Relaxed structures: ZnSe0.5625Te0.4375/MgS0.3125Se0.4375Te0.25 on InP(001)

Each layer is strained to the substrate's lattice, and an alloy is one quasirandom cell.

Bulk MgS0.3125Se0.4375Te0.25, strained in its (001) plane (16 Mg, 5 S, 7 Se and 4 Te atoms), relaxed in r2SCAN+rVV10:
32
Lattice="8.3226 0 0 0 8.3226 0 0 0 12.1506" pbc="T T T"
Mg 0.168 0.058 0.586
Mg 3.988 0.17 0.749
Mg 8.264 4.081 0.688
Mg 4.221 3.988 0.818
S 2.019 0.026 2.203
Te 6.295 0.028 2.201
Se 2.03 4.13 2.203
S 6.293 4.127 2.188
Mg 1.965 6.303 3.638
Mg 1.951 2.016 3.661
Mg 6.353 6.068 3.709
Mg 6.357 2.254 3.762
Se 0.017 2.087 5.333
Te 4.137 2.065 5.326
Se 0.01 6.254 5.333
Te 4.148 6.252 5.324
Mg 0.003 4.156 6.826
Mg 8.257 0.033 6.876
Mg 4.245 0.002 7.121
Mg 4.16 4.157 7.059
S 6.32 0.048 8.447
Se 2.02 0.07 8.423
Se 2.011 4.114 8.412
Se 6.31 4.099 8.445
Mg 1.96 6.238 9.783
Mg 6.361 6.3 9.774
Mg 6.254 2.007 9.998
Mg 2.075 2.119 10.005
S 0.012 2.091 11.37
S 4.153 2.092 11.379
Se 0.002 6.215 11.389
Te 4.157 6.226 11.382

A superlattice of the two layers (24 Mg, 7 S, 25 Se, 16 Te and 24 Zn atoms), relaxed in r2SCAN:
96
Lattice="8.3226 0 0 0 8.3226 0 0 0 35.5791" pbc="T T T"
Zn 0.072 8.321 0.64
Zn 0.035 4.162 0.773
Zn 4.081 8.305 0.818
Zn 4.134 4.177 0.947
Se 2.026 0.011 2.163
Te 6.293 0.003 2.206
Se 2.029 4.159 2.229
Se 6.295 4.156 2.214
Zn 1.99 6.263 3.522
Zn 2.052 2.072 3.569
Zn 6.27 2.167 3.688
Zn 6.359 6.151 3.659
Se 0.048 2.091 5.016
Se 4.113 2.097 4.974
Se 0.062 6.233 5.046
Te 4.124 6.236 5.036
Zn 0.089 0.014 6.384
Zn 0.095 4.148 6.391
Zn 4.065 0.126 6.459
Zn 4.05 4.047 6.478
Se 2.05 0.038 7.891
Te 6.265 0.046 7.892
Se 2.043 4.121 7.89
Te 6.262 4.126 7.899
Zn 2.061 6.226 9.209
Zn 1.99 2.094 9.32
Zn 6.22 6.255 9.402
Zn 6.357 2.079 9.521
Se 0.066 2.096 10.888
Te 4.114 2.088 10.879
Te 0.038 6.233 10.877
Te 4.088 6.226 10.885
Zn 0.101 0.1 12.325
Zn 4.014 0.003 12.43
Zn 0.011 4.068 12.38
Zn 4.142 4.146 12.482
Te 6.253 0.033 13.8
Se 2.044 4.121 13.798
Se 6.266 4.122 13.8
Se 2.028 0.035 13.867
Zn 1.989 6.197 15.131
Zn 2.065 2.124 15.25
Zn 6.333 6.153 15.206
Zn 6.22 2.163 15.321
Se 0.013 2.131 16.64
Se 0.028 6.187 16.613
Te 4.131 6.194 16.636
Se 4.116 2.139 16.671
Mg 0.159 8.315 18.032
Mg 3.981 0.104 18.208
Mg 8.283 4.165 18.195
Mg 4.197 4.068 18.37
S 2.008 0.006 19.662
Se 2.015 4.16 19.737
S 6.3 4.157 19.681
Te 6.293 8.319 19.658
Mg 1.948 1.994 21.125
Mg 1.965 6.332 21.141
Mg 6.364 2.244 21.202
Mg 6.354 6.071 21.223
Se 0.012 2.074 22.787
Te 4.144 2.068 22.77
Se 0.015 6.25 22.828
Te 4.145 6.254 22.821
Mg 8.25 0.035 24.339
Mg 0.025 4.132 24.29
Mg 4.162 4.138 24.53
Mg 4.237 0.024 24.581
Se 2.016 0.066 25.885
S 6.315 0.056 25.894
Se 2.02 4.1 25.887
Se 6.323 4.096 25.894
Mg 1.967 6.233 27.247
Mg 6.377 6.305 27.205
Mg 6.27 2.005 27.438
Mg 2.075 2.101 27.475
S 0.008 2.081 28.823
S 4.172 2.089 28.823
Se 0.002 6.23 28.84
Te 4.179 6.229 28.825
Mg 0.155 0.065 30.209
Mg 4.005 0.17 30.343
Mg 8.259 4.082 30.263
Mg 4.25 3.986 30.408
Se 2.039 4.119 31.738
S 2.031 0.038 31.793
Te 6.292 0.028 31.836
S 6.309 4.118 31.785
Mg 1.96 2.041 33.234
Mg 1.974 6.278 33.162
Mg 6.37 6.048 33.315
Mg 6.377 2.263 33.382
Se 0.054 2.125 34.929
Te 4.125 2.122 34.92
Se 0.057 6.197 34.891
Te 4.126 6.198 34.877
